Relaxed surfaces of GeCo4Fe (Cmme)

Miller indices refer to the conventional cell with roughly a = 8.4 Å, b = 4.0 Å, c = 8.1 Å. A slab's termination, or an adsorbate's site, needn't be the most stable one. Unless it was free, the lattice is the bulk crystal's, which may come from another functional.

A (001) slab (16 Co, 4 Fe and 4 Ge atoms, net moment 35.6 μB), relaxed in RPBE:
24
Lattice="4.0422 0 0 2.0211 4.3332 0 0 0 28.4729" pbc="T T F"
Ge 1.011 0 6.963
Co 3.032 1.427 7.251
Co 5.053 2.906 7.251
Co 1.011 1.413 9.147
Co 3.032 2.92 9.147
Fe 3.032 0 9.178
Fe 1.011 0 11.175
Co 3.032 1.455 11.152
Co 5.053 2.878 11.152
Ge 3.032 0 13.114
Co 1.011 1.391 13.255
Co 3.032 2.942 13.255
Co 3.032 1.391 15.218
Co 5.053 2.942 15.218
Ge 1.011 0 15.359
Fe 3.032 0 17.298
Co 1.011 1.455 17.32
Co 3.032 2.878 17.32
Fe 1.011 0 19.295
Co 3.032 1.413 19.326
Co 5.053 2.92 19.326
Co 1.011 1.427 21.222
Co 3.032 2.906 21.222
Ge 3.032 0 21.509

A (001) slab with O added as an adsorbate (48 Co, 12 Fe, 12 Ge and 1 O atoms, net moment 106.6 μB), relaxed in RPBE with the first 36 atoms held:
73
Lattice="6.0633 4.3332 0 -6.0633 4.3332 0 0 0 28.4729" pbc="T T F"
Ge -5.053 4.333 5.713
Ge -1.011 4.333 5.713
Ge 3.032 4.333 5.713
Co -1.011 1.427 6.001
Co -3.032 2.906 6.001
Co 1.011 2.906 6.001
Co -3.032 5.76 6.001
Co 1.011 5.76 6.001
Co -1.011 7.24 6.001
Co 1.011 1.413 7.897
Co -1.011 2.92 7.897
Co 3.032 2.92 7.897
Fe -3.032 4.333 7.928
Fe 1.011 4.333 7.928
Fe 5.053 4.333 7.928
Co -1.011 5.747 7.897
Co 3.032 5.747 7.897
Co 1.011 7.253 7.897
Co -1.011 1.455 9.902
Co -3.032 2.878 9.902
Co 1.011 2.878 9.902
Fe -5.053 4.333 9.925
Fe -1.011 4.333 9.925
Fe 3.032 4.333 9.925
Co -3.032 5.789 9.902
Co 1.011 5.789 9.902
Co -1.011 7.211 9.902
Ge -3.032 4.333 11.864
Ge 1.011 4.333 11.864
Ge 5.053 4.333 11.864
Co 1.011 1.391 12.005
Co -1.011 2.942 12.005
Co 3.032 2.942 12.005
Co -1.011 5.725 12.005
Co 3.032 5.725 12.005
Co 1.011 7.275 12.005
Co -1.003 1.396 13.973
Co -3.028 2.942 13.964
Co 1.019 2.945 13.973
Co -3.028 5.725 13.964
Co 1.019 5.721 13.973
Co -1.003 7.27 13.973
Ge -5.05 4.333 14.101
Ge -1.003 4.333 14.125
Ge 3.042 4.333 14.104
Fe -3.005 4.333 16.031
Co 1.027 1.454 16.062
Co -0.991 2.869 16.094
Co 3.046 2.882 16.064
Fe 1.018 4.333 16.065
Fe 5.067 4.333 16.054
Co -0.991 5.798 16.094
Co 3.046 5.784 16.064
Co 1.027 7.212 16.062
Co -2.997 2.934 18.05
Fe -5.018 4.333 18.021
Fe 3.018 4.333 18.03
Co -2.997 5.733 18.05
Co -0.998 1.371 18.115
Co 1.029 2.876 18.093
Fe -0.97 4.333 18.058
Co 1.029 5.79 18.093
Co -0.998 7.296 18.115
Co 1.082 1.334 20.034
Co 2.956 2.844 19.954
Co -0.938 2.863 19.97
Co -0.938 5.804 19.97
Co 2.956 5.823 19.954
Co 1.082 7.332 20.034
Ge -2.84 4.333 20.228
Ge 1.012 4.333 20.217
Ge 4.761 4.333 20.323
O -5.786 4.333 21.271

A (001) slab with O added as an adsorbate (48 Co, 12 Fe, 12 Ge and 1 O atoms, net moment 107.4 μB), relaxed in RPBE with the first 36 atoms held:
73
Lattice="6.0633 4.3332 0 -6.0633 4.3332 0 0 0 28.4729" pbc="T T F"
Ge -5.053 4.333 5.713
Ge -1.011 4.333 5.713
Ge 3.032 4.333 5.713
Co -1.011 1.427 6.001
Co -3.032 2.906 6.001
Co 1.011 2.906 6.001
Co -3.032 5.76 6.001
Co 1.011 5.76 6.001
Co -1.011 7.24 6.001
Co 1.011 1.413 7.897
Co -1.011 2.92 7.897
Co 3.032 2.92 7.897
Fe -3.032 4.333 7.928
Fe 1.011 4.333 7.928
Fe 5.053 4.333 7.928
Co -1.011 5.747 7.897
Co 3.032 5.747 7.897
Co 1.011 7.253 7.897
Co -1.011 1.455 9.902
Co -3.032 2.878 9.902
Co 1.011 2.878 9.902
Fe -5.053 4.333 9.925
Fe -1.011 4.333 9.925
Fe 3.032 4.333 9.925
Co -3.032 5.789 9.902
Co 1.011 5.789 9.902
Co -1.011 7.211 9.902
Ge -3.032 4.333 11.864
Ge 1.011 4.333 11.864
Ge 5.053 4.333 11.864
Co 1.011 1.391 12.005
Co -1.011 2.942 12.005
Co 3.032 2.942 12.005
Co -1.011 5.725 12.005
Co 3.032 5.725 12.005
Co 1.011 7.275 12.005
Co -0.996 1.401 13.975
Co -3.034 2.931 13.969
Co 1.026 2.943 13.972
Co -3.032 5.712 13.962
Co 0.992 5.733 13.974
Co -1.027 7.277 13.971
Ge -5.055 4.315 14.116
Ge -1.011 4.311 14.117
Ge 3.03 4.364 14.107
Co 3.029 2.88 16.03
Co 1.017 1.442 16.07
Co -1.005 2.874 16.103
Fe -3.034 4.318 16.054
Fe 1.004 4.345 16.051
Fe 5.054 4.346 16.051
Co -1.021 5.776 16.067
Co 3.029 5.793 16.09
Co 1 7.21 16.101
Co 0.978 2.915 18.045
Fe 3.027 4.299 18.013
Co -3.034 5.767 18.036
Co -0.987 7.248 18.042
Co -1.037 1.402 18.125
Co -3.033 2.909 18.078
Fe -5.048 4.333 18.084
Fe -1.02 4.335 18.081
Co 1.031 5.739 18.122
Co 0.891 1.481 19.987
Co 3.029 2.965 19.976
Co 3.032 5.615 20.02
Co -0.898 5.812 19.982
Co -1.199 2.944 20.051
Co 1.194 7.28 20.056
Ge 0.961 4.209 20.255
Ge 5.099 4.204 20.257
Ge -3.035 4.81 20.399
O -3.032 2.928 21.084

A (001) slab (48 Co, 12 Fe and 12 Ge atoms, net moment 106.5 μB), relaxed in RPBE with the first 36 atoms held:
72
Lattice="6.0633 4.3332 0 -6.0633 4.3332 0 0 0 28.4729" pbc="T T F"
Ge -5.053 4.333 5.713
Ge -1.011 4.333 5.713
Ge 3.032 4.333 5.713
Co -1.011 1.427 6.001
Co -3.032 2.906 6.001
Co 1.011 2.906 6.001
Co -3.032 5.76 6.001
Co 1.011 5.76 6.001
Co -1.011 7.24 6.001
Co 1.011 1.413 7.897
Co -1.011 2.92 7.897
Co 3.032 2.92 7.897
Fe -3.032 4.333 7.928
Fe 1.011 4.333 7.928
Fe 5.053 4.333 7.928
Co -1.011 5.747 7.897
Co 3.032 5.747 7.897
Co 1.011 7.253 7.897
Co -1.011 1.455 9.902
Co -3.032 2.878 9.902
Co 1.011 2.878 9.902
Fe -5.053 4.333 9.925
Fe -1.011 4.333 9.925
Fe 3.032 4.333 9.925
Co -3.032 5.789 9.902
Co 1.011 5.789 9.902
Co -1.011 7.211 9.902
Ge -3.032 4.333 11.864
Ge 1.011 4.333 11.864
Ge 5.053 4.333 11.864
Co 1.011 1.391 12.005
Co -1.011 2.942 12.005
Co 3.032 2.942 12.005
Co -1.011 5.725 12.005
Co 3.032 5.725 12.005
Co 1.011 7.275 12.005
Co -1.008 1.391 13.973
Co -3.031 2.942 13.971
Co 1.011 2.949 13.973
Co -3.034 5.725 13.973
Co 1.011 5.73 13.97
Co -1.011 7.275 13.971
Ge -5.053 4.332 14.114
Ge -1.012 4.338 14.109
Ge 3.033 4.338 14.109
Co 1.011 1.459 16.077
Co -1.007 2.887 16.072
Co 3.029 2.887 16.072
Fe -3.039 4.333 16.052
Fe 1.011 4.344 16.052
Fe 5.06 4.333 16.052
Co -1.018 5.79 16.073
Co 3.039 5.79 16.073
Co 1.011 7.208 16.077
Co -1.013 1.418 18.076
Co -3.037 2.925 18.079
Co 1.011 2.929 18.08
Fe -5.053 4.342 18.056
Fe -1.016 4.335 18.052
Fe 3.037 4.335 18.052
Co 1.011 5.743 18.086
Co -3.03 5.751 18.076
Co -1.005 7.258 18.079
Co 1.011 1.444 19.979
Co -1.022 2.904 19.977
Co 3.043 2.904 19.977
Co -1.003 5.765 19.979
Co 3.024 5.765 19.979
Co 1.011 7.245 19.977
Ge -3.034 4.342 20.262
Ge 1.011 4.329 20.27
Ge 5.055 4.342 20.262
